Relaxed surfaces of ZrHf2Ni9 (P63/mmc)

Miller indices refer to the conventional cell with roughly a = 5.2 Å, c = 12.8 Å. A slab's termination, or an adsorbate's site, needn't be the most stable one. Unless it was free, the lattice is the bulk crystal's, which may come from another functional.

A (0001) slab (4 Hf, 18 Ni and 2 Zr atoms), relaxed in r2SCAN with the first 8 atoms held:
24
Lattice="5.2449 0 0 -2.6225 4.5422 0 0 0 25.6266" pbc="T T F"
Ni 0 1.415 11.748
Hf 2.622 1.514 11.749
Ni -1.397 3.835 11.748
Ni 1.397 3.835 11.748
Ni 1.228 0.709 13.878
Ni 4.017 0.709 13.878
Zr 0 3.028 13.878
Ni 2.622 3.124 13.878
Zr 2.622 1.514 7.521
Ni 0 1.535 7.571
Ni -1.293 3.775 7.571
Ni 1.293 3.775 7.571
Ni 1.24 0.716 9.621
Ni 4.004 0.716 9.621
Ni 2.622 3.11 9.621
Hf 0 3.028 9.657
Ni 0 1.426 16.01
Hf 2.622 1.514 15.989
Ni -1.387 3.829 16.01
Ni 1.387 3.829 16.01
Ni 1.327 0.766 18.068
Ni 3.917 0.766 18.068
Hf 0 3.028 18.056
Ni 2.622 3.009 18.068

A (0001) slab (4 Hf, 18 Ni and 2 Zr atoms), relaxed in r2SCAN:
24
Lattice="5.2449 0 0 -2.6225 4.5422 0 0 0 25.6372" pbc="T T F"
Ni 0 1.523 7.556
Hf 2.622 1.514 7.583
Ni -1.303 3.781 7.556
Ni 1.303 3.781 7.556
Ni 1.236 0.714 9.632
Ni 4.008 0.714 9.632
Zr 0 3.028 9.639
Ni 2.622 3.115 9.632
Ni 0 1.414 11.767
Hf 2.622 1.514 11.751
Ni -1.398 3.835 11.767
Ni 1.398 3.835 11.767
Ni 1.225 0.707 13.87
Ni 4.02 0.707 13.87
Hf 0 3.028 13.886
Ni 2.622 3.128 13.87
Ni 0 1.428 16.005
Zr 2.622 1.514 15.998
Ni -1.386 3.828 16.005
Ni 1.386 3.828 16.005
Ni 1.319 0.762 18.081
Ni 3.926 0.762 18.081
Hf 0 3.028 18.054
Ni 2.622 3.019 18.081

A (10-10) slab (12 Hf, 54 Ni and 6 Zr atoms), relaxed in r2SCAN:
72
Lattice="5.2449 0 0 0 12.7557 0 0 0 27.1126" pbc="T T F"
Hf 0 1.061 7.612
Hf 0 5.317 7.612
Zr 0 9.567 7.55
Ni 2.622 1.062 7.736
Ni 2.622 5.316 7.736
Ni 2.622 9.567 7.735
Ni 1.42 3.189 8.282
Ni 3.825 3.189 8.282
Ni 1.417 7.44 8.286
Ni 3.828 7.44 8.286
Ni 1.417 11.694 8.286
Ni 3.828 11.694 8.286
Ni 1.366 9.567 9.749
Ni 3.879 9.567 9.749
Ni 1.375 1.058 9.763
Ni 3.87 1.058 9.763
Ni 1.375 5.32 9.763
Ni 3.87 5.32 9.763
Zr 0 3.189 10.483
Ni 2.622 3.189 10.467
Hf 0 7.442 10.484
Ni 2.622 7.44 10.461
Hf 0 11.692 10.484
Ni 2.622 11.693 10.461
Ni 0 1.059 12.138
Hf 2.622 1.06 12.072
Ni 0 5.319 12.138
Hf 2.622 5.318 12.072
Ni 0 9.567 12.134
Zr 2.622 9.567 12.065
Ni 1.219 3.189 12.845
Ni 4.026 3.189 12.845
Ni 1.217 7.437 12.843
Ni 4.028 7.437 12.843
Ni 1.217 11.696 12.843
Ni 4.028 11.696 12.843
Ni 1.217 1.06 14.269
Ni 4.028 1.06 14.269
Ni 1.217 5.318 14.269
Ni 4.028 5.318 14.269
Ni 1.219 9.567 14.268
Ni 4.026 9.567 14.268
Ni 0 3.189 14.979
Zr 2.622 3.189 15.048
Ni 0 7.437 14.974
Hf 2.622 7.438 15.04
Ni 0 11.697 14.974
Hf 2.622 11.695 15.04
Hf 0 1.064 16.629
Hf 0 5.314 16.629
Zr 0 9.567 16.63
Ni 2.622 9.567 16.645
Ni 2.622 1.062 16.651
Ni 2.622 5.315 16.651
Ni 1.375 7.436 17.349
Ni 3.87 7.436 17.349
Ni 1.375 11.698 17.349
Ni 3.87 11.698 17.349
Ni 1.366 3.189 17.363
Ni 3.879 3.189 17.363
Ni 1.417 1.062 18.827
Ni 3.828 1.062 18.827
Ni 1.417 5.316 18.827
Ni 3.828 5.316 18.827
Ni 1.42 9.567 18.831
Ni 3.825 9.567 18.831
Ni 2.622 3.189 19.378
Ni 2.622 7.44 19.377
Ni 2.622 11.694 19.377
Hf 0 7.438 19.501
Hf 0 11.695 19.501
Zr 0 3.189 19.562

A (10-11) slab (12 Hf, 54 Ni and 6 Zr atoms), relaxed in r2SCAN:
72
Lattice="5.2449 0 0 2.6225 13.5403 0 0 0 27.305" pbc="T T F"
Zr 2.622 2.461 7.637
Ni 5.245 2.613 7.712
Ni 1.246 4.745 7.665
Ni 3.999 4.745 7.665
Hf 5.245 0.03 8.319
Ni 4.019 11.342 8.411
Ni 6.471 11.342 8.411
Ni 5.245 13.523 8.495
Ni 5.245 6.657 8.73
Ni 4.004 8.86 8.898
Ni 6.486 8.86 8.898
Hf 2.622 6.558 9.042
Ni 1.382 1.738 9.775
Ni 3.863 1.738 9.775
Ni 2.622 3.974 9.804
Hf 5.245 4.104 9.769
Hf 2.622 10.504 10.426
Ni 5.245 10.555 10.364
Ni 3.995 12.793 10.428
Ni 6.495 12.793 10.428
Zr 5.245 8.008 11.026
Ni 1.421 5.735 11.23
Ni 3.824 5.735 11.23
Ni 2.622 7.952 11.253
Ni 2.622 1.002 11.778
Ni 1.401 3.255 11.826
Ni 3.844 3.255 11.826
Zr 5.245 0.965 11.895
Ni 3.856 9.726 12.612
Ni 6.634 9.726 12.612
Hf 5.245 11.993 12.603
Ni 2.622 11.956 12.689
Ni 2.622 5.001 13.225
Ni 3.863 7.262 13.236
Ni 6.627 7.262 13.236
Hf 5.245 4.985 13.299
Hf 2.622 2.461 14.006
Ni 1.24 0.183 14.069
Ni 4.004 0.183 14.069
Ni 5.245 2.445 14.08
Ni 2.622 9.03 14.616
Hf 5.245 8.993 14.702
Ni 3.856 11.26 14.693
Ni 6.634 11.26 14.693
Zr 2.622 6.48 15.41
Ni 1.222 4.19 15.479
Ni 4.023 4.19 15.479
Ni 5.245 6.443 15.527
Ni 1.201 1.71 16.075
Ni 4.043 1.71 16.075
Ni 2.622 13.034 16.052
Zr 5.245 12.978 16.279
Ni 3.995 8.193 16.877
Ni 6.495 8.193 16.877
Ni 5.245 10.43 16.941
Hf 2.622 10.482 16.879
Hf 2.622 3.341 17.536
Ni 5.245 3.471 17.501
Ni 1.24 5.708 17.53
Ni 4.005 5.708 17.53
Hf 5.245 0.888 18.263
Ni 4.004 12.126 18.408
Ni 6.486 12.126 18.408
Ni 2.622 0.788 18.575
Ni 5.245 7.463 18.81
Ni 4.019 9.644 18.894
Ni 6.471 9.644 18.894
Hf 2.622 7.416 18.986
Ni 1.377 2.7 19.64
Ni 3.868 2.7 19.64
Ni 2.622 4.833 19.593
Zr 5.245 4.984 19.668

A (10-12) slab (12 Hf, 54 Ni and 6 Zr atoms), relaxed in r2SCAN:
72
Lattice="5.2449 0 0 0 15.66 0 0 0 26.0231" pbc="T T F"
Ni 1.392 4 7.65
Ni 3.853 4 7.65
Zr 0 6.186 8.043
Hf 2.622 8.712 8.199
Ni 0 8.81 8.197
Ni 2.622 6.061 8.273
Ni 1.227 10.9 8.665
Ni 4.018 10.9 8.665
Ni 1.231 13.428 8.801
Ni 4.014 13.428 8.801
Hf 0 2.506 9.248
Ni 2.622 2.597 9.275
Hf 2.622 15.623 9.273
Ni 0 15.484 9.448
Ni 1.35 4.765 9.91
Ni 3.895 4.765 9.91
Ni 1.376 7.342 9.977
Ni 3.869 7.342 9.977
Zr 2.622 12.107 10.544
Ni 0 12.189 10.496
Hf 0 9.575 10.58
Ni 2.622 9.424 10.666
Ni 1.237 1.192 11.137
Ni 4.007 1.192 11.137
Ni 1.255 14.315 11.139
Ni 3.99 14.315 11.139
Ni 2.622 6.079 11.677
Ni 0 3.334 11.789
Zr 2.622 3.401 11.766
Hf 0 6.023 11.795
Ni 1.393 8.214 12.38
Ni 3.852 8.214 12.38
Ni 1.403 10.771 12.478
Ni 3.842 10.771 12.478
Ni 0 15.63 12.897
Hf 0 12.963 13.028
Hf 2.622 15.572 12.995
Ni 2.622 12.905 13.126
Ni 1.219 2.104 13.545
Ni 4.026 2.104 13.545
Ni 1.23 4.661 13.643
Ni 4.015 4.661 13.643
Hf 2.622 6.853 14.228
Ni 2.622 9.542 14.234
Ni 0 6.797 14.346
Zr 0 9.474 14.257
Ni 1.385 11.683 14.886
Ni 3.86 11.683 14.886
Ni 1.367 14.22 14.884
Ni 3.878 14.22 14.884
Hf 2.622 3.3 15.443
Ni 0 3.451 15.357
Ni 2.622 0.686 15.527
Zr 0 0.768 15.479
Ni 1.247 5.533 16.046
Ni 3.998 5.533 16.046
Ni 1.273 8.11 16.113
Ni 3.972 8.11 16.113
Ni 2.622 13.051 16.575
Ni 0 10.278 16.748
Hf 2.622 10.369 16.776
Hf 0 12.913 16.75
Ni 1.391 15.107 17.222
Ni 3.854 15.107 17.222
Ni 1.395 1.975 17.358
Ni 3.85 1.975 17.358
Ni 2.622 4.065 17.826
Hf 0 4.163 17.824
Ni 0 6.814 17.75
Zr 2.622 6.689 17.98
Ni 1.231 8.875 18.374
Ni 4.014 8.875 18.374
